Relaxed structures: P63/mmc BaAgSb(0001) on F-43m CdTe(111)B

4 cells of BaAgSb(0001) on 4 of CdTe(111)B, with [2-1-10] along [10-1]; the film is strained by −4.7% and −4.7% in the plane and +4.6% along its normal. The learned potential PET-MAD placed the film on the substrate, for up to three pairs of terminations. DFT then relaxed up to 6 Å on each side of the interface, with the rest of the substrate held and the rest of the film rigid, and the same atoms of each slab alone.

The interface (20 Ag, 20 Ba, 24 Cd, 20 Sb and 24 Te atoms), relaxed in r2SCAN+rVV10:
108
Lattice="9.2304 0 0 4.6152 7.9938 0 0 0 60.48" pbc="T T F"
Te 2.317 1.34 7.949
Te 6.928 1.641 7.924
Cd 11.536 4.221 7.901
Te 4.873 5.19 7.919
Te 8.969 5.186 7.915
Cd 9.428 7.893 7.9
Cd 13.668 7.9 7.9
Cd 6.924 1.347 10.747
Cd 4.63 5.322 10.744
Cd 9.219 5.322 10.741
Cd 2.31 1.333 10.793
Te 4.615 2.665 11.716
Te 9.23 2.665 11.716
Te 6.923 6.662 11.716
Te 11.538 6.662 11.716
Cd 4.615 2.665 14.542
Cd 9.23 2.665 14.542
Cd 6.923 6.662 14.542
Cd 11.538 6.662 14.542
Te 0 0 15.484
Te 4.615 0 15.484
Te 2.308 3.997 15.484
Te 6.923 3.997 15.484
Cd 0 0 18.31
Cd 4.615 0 18.31
Cd 2.308 3.997 18.31
Cd 6.923 3.997 18.31
Te 2.308 1.332 19.252
Te 6.923 1.332 19.252
Te 4.615 5.329 19.252
Te 9.23 5.329 19.252
Cd 2.308 1.332 22.079
Cd 6.923 1.332 22.079
Cd 4.615 5.329 22.079
Cd 9.23 5.329 22.079
Te 4.613 2.668 23.009
Te 9.228 2.669 23.036
Te 6.921 6.653 22.982
Te 11.535 6.654 22.98
Cd 4.615 2.738 25.827
Cd 6.949 6.553 25.778
Cd 11.514 6.557 25.774
Cd 9.227 2.764 25.866
Te 4.613 7.939 26.701
Te 9.228 7.97 26.74
Te 2.328 4.016 26.977
Te 6.892 4.014 26.985
Ba 2.262 1.188 28.981
Ba 6.971 1.182 28.984
Cd 4.606 5.304 30.036
Ag 2.285 3.944 31.019
Ag 6.936 3.94 31.02
Ag 9.223 7.83 31.08
Sb 4.612 2.55 31.257
Sb 9.229 2.617 31.345
Ag 4.603 7.939 31.311
Sb 6.913 6.583 31.448
Sb 11.531 6.58 31.485
Ba 2.29 1.286 33.692
Ba 6.907 1.288 33.69
Ba 9.214 5.211 33.679
Ba 4.605 5.208 33.762
Ag 4.597 2.578 36.103
Ag 9.212 2.578 36.103
Sb 2.289 3.91 36.103
Sb 6.904 3.91 36.103
Ag 6.904 6.574 36.103
Ag 11.52 6.574 36.103
Sb 4.597 7.907 36.103
Sb 9.212 7.907 36.103
Ba 2.289 1.245 38.51
Ba 6.904 1.245 38.51
Ba 4.597 5.242 38.51
Ba 9.212 5.242 38.51
Sb 4.597 2.578 40.917
Sb 9.212 2.578 40.917
Ag 2.289 3.91 40.917
Ag 6.904 3.91 40.917
Sb 6.904 6.574 40.917
Sb 11.52 6.574 40.917
Ag 4.597 7.907 40.917
Ag 9.212 7.907 40.917
Ba 2.289 1.245 43.324
Ba 6.904 1.245 43.324
Ba 4.597 5.242 43.324
Ba 9.212 5.242 43.324
Ag 4.597 2.578 45.732
Ag 9.212 2.578 45.732
Sb 2.289 3.91 45.732
Sb 6.904 3.91 45.732
Ag 6.904 6.574 45.732
Ag 11.52 6.574 45.732
Sb 4.597 7.907 45.732
Sb 9.212 7.907 45.732
Ba 2.286 1.18 48.134
Ba 6.901 1.18 48.134
Ba 4.594 5.293 48.127
Ba 9.209 5.293 48.127
Sb 4.596 2.567 50.307
Sb 9.211 2.567 50.307
Ag 2.289 3.884 50.381
Ag 6.905 3.884 50.381
Ag 4.599 7.954 50.705
Ag 9.215 7.954 50.705
Sb 6.906 6.59 50.769
Sb 11.522 6.59 50.769
Ba 4.596 5.012 52.604
Ba 9.212 5.012 52.604

The strained slab of P63/mmc BaAgSb(0001) alone (20 Ag, 20 Ba and 20 Sb atoms), relaxed in r2SCAN+rVV10:
60
Lattice="9.2304 0 0 4.6152 7.9938 0 0 0 38.4" pbc="T T F"
Ba 2.305 1.013 7.529
Ba 6.92 1.013 7.529
Sb 4.612 2.611 9.3
Sb 9.227 2.611 9.3
Ag 2.303 3.953 9.401
Ag 6.919 3.953 9.401
Ag 4.609 7.896 9.713
Ag 9.224 7.896 9.713
Sb 6.918 6.564 9.817
Sb 11.533 6.564 9.817
Ba 2.297 1.3 11.982
Ba 6.913 1.3 11.982
Ba 4.611 5.189 11.971
Ba 9.226 5.189 11.971
Ag 4.607 2.581 14.385
Ag 9.222 2.581 14.385
Sb 2.299 3.913 14.385
Sb 6.914 3.913 14.385
Ag 6.914 6.577 14.385
Ag 11.53 6.577 14.385
Sb 4.607 7.91 14.385
Sb 9.222 7.91 14.385
Ba 2.299 1.248 16.792
Ba 6.914 1.248 16.792
Ba 4.607 5.245 16.792
Ba 9.222 5.245 16.792
Sb 4.607 2.581 19.199
Sb 9.222 2.581 19.199
Ag 2.299 3.913 19.199
Ag 6.914 3.913 19.199
Sb 6.914 6.577 19.199
Sb 11.53 6.577 19.199
Ag 4.607 7.91 19.199
Ag 9.222 7.91 19.199
Ba 2.299 1.248 21.606
Ba 6.914 1.248 21.606
Ba 4.607 5.245 21.606
Ba 9.222 5.245 21.606
Ag 4.607 2.581 24.014
Ag 9.222 2.581 24.014
Sb 2.299 3.913 24.014
Sb 6.914 3.913 24.014
Ag 6.914 6.577 24.014
Ag 11.53 6.577 24.014
Sb 4.607 7.91 24.014
Sb 9.222 7.91 24.014
Ba 2.296 1.183 26.416
Ba 6.911 1.183 26.416
Ba 4.604 5.296 26.409
Ba 9.219 5.296 26.409
Sb 4.606 2.57 28.589
Sb 9.221 2.57 28.589
Ag 2.299 3.887 28.663
Ag 6.915 3.887 28.663
Ag 4.609 7.957 28.987
Ag 9.225 7.957 28.987
Sb 6.916 6.593 29.051
Sb 11.531 6.593 29.051
Ba 4.606 5.015 30.886
Ba 9.222 5.015 30.886

The interface (20 Ag, 20 Ba, 24 Cd, 20 Sb and 24 Te atoms), relaxed in r2SCAN+rVV10:
108
Lattice="9.2304 0 0 4.6152 7.9938 0 0 0 61.44" pbc="T T F"
Te 2.315 3.997 6.932
Cd 2.31 1.56 8.62
Cd 4.422 5.212 8.626
Cd 9.438 5.221 8.628
Te 6.926 6.665 9.283
Cd 6.931 1.343 9.736
Te 4.593 2.676 9.946
Te 9.264 2.684 9.944
Te 11.545 6.642 9.943
Cd 4.615 2.665 12.715
Cd 9.23 2.665 12.715
Cd 6.923 6.662 12.715
Cd 11.538 6.662 12.715
Te 0 0 13.657
Te 4.615 0 13.657
Te 2.308 3.997 13.657
Te 6.923 3.997 13.657
Cd 0 0 16.483
Cd 4.615 0 16.483
Cd 2.308 3.997 16.483
Cd 6.923 3.997 16.483
Te 2.308 1.332 17.425
Te 6.923 1.332 17.425
Te 4.615 5.329 17.425
Te 9.23 5.329 17.425
Cd 2.308 1.332 20.252
Cd 6.923 1.332 20.252
Cd 4.615 5.329 20.252
Cd 9.23 5.329 20.252
Te 4.615 2.665 21.194
Te 9.23 2.665 21.194
Te 6.923 6.662 21.194
Te 11.538 6.662 21.194
Cd 4.508 2.66 23.999
Cd 9.287 2.71 24.024
Cd 7.084 6.611 24.031
Cd 11.584 6.578 24.019
Te 4.699 7.97 24.839
Te 6.899 3.941 24.903
Te 4.715 0.013 24.964
Te 2.298 3.964 25.159
Cd 13.16 7.651 27.452
Cd 7 4.071 27.696
Cd 4.462 0.339 27.831
Cd 3.039 2.706 27.761
Te 9.18 5.581 28.608
Te 4.525 5.197 28.714
Te 7.01 1.458 28.896
Ba 11.458 6.621 30.826
Ba 6.836 6.796 30.764
Ag 6.837 1.546 32.875
Ag 2.217 1.521 33.05
Sb 4.551 0.184 33.192
Sb 9.148 0.18 33.21
Ag 4.533 5.471 33.201
Ag 9.152 5.476 33.19
Sb 6.856 4.179 33.31
Sb 11.469 4.156 33.41
Ba 4.568 2.799 35.56
Ba 9.137 2.804 35.567
Ba 6.857 6.859 35.566
Ba 11.465 6.871 35.568
Ag 4.541 0.169 38.075
Ag 9.156 0.169 38.075
Sb 2.233 1.501 38.075
Sb 6.848 1.501 38.075
Ag 6.848 4.165 38.075
Ag 11.463 4.165 38.075
Sb 4.541 5.498 38.075
Sb 9.156 5.498 38.075
Ba 4.541 2.833 40.482
Ba 9.156 2.833 40.482
Ba 6.848 6.83 40.482
Ba 11.463 6.83 40.482
Sb 4.541 0.169 42.889
Sb 9.156 0.169 42.889
Ag 2.233 1.501 42.889
Ag 6.848 1.501 42.889
Sb 6.848 4.165 42.889
Sb 11.463 4.165 42.889
Ag 4.541 5.498 42.889
Ag 9.156 5.498 42.889
Ba 4.541 2.833 45.296
Ba 9.156 2.833 45.296
Ba 6.848 6.83 45.296
Ba 11.463 6.83 45.296
Ag 4.541 0.169 47.703
Ag 9.156 0.169 47.703
Sb 2.233 1.501 47.703
Sb 6.848 1.501 47.703
Ag 6.848 4.165 47.703
Ag 11.463 4.165 47.703
Sb 4.541 5.498 47.703
Sb 9.156 5.498 47.703
Ba 4.538 2.884 50.099
Ba 9.153 2.884 50.099
Ba 6.845 6.764 50.106
Ba 11.461 6.764 50.106
Sb 4.54 0.158 52.279
Sb 9.155 0.158 52.279
Ag 2.233 1.475 52.352
Ag 6.849 1.475 52.352
Sb 6.85 4.181 52.741
Sb 11.465 4.181 52.741
Ag 4.543 5.545 52.677
Ag 9.159 5.545 52.677
Ba 4.54 2.603 54.576
Ba 9.156 2.603 54.576
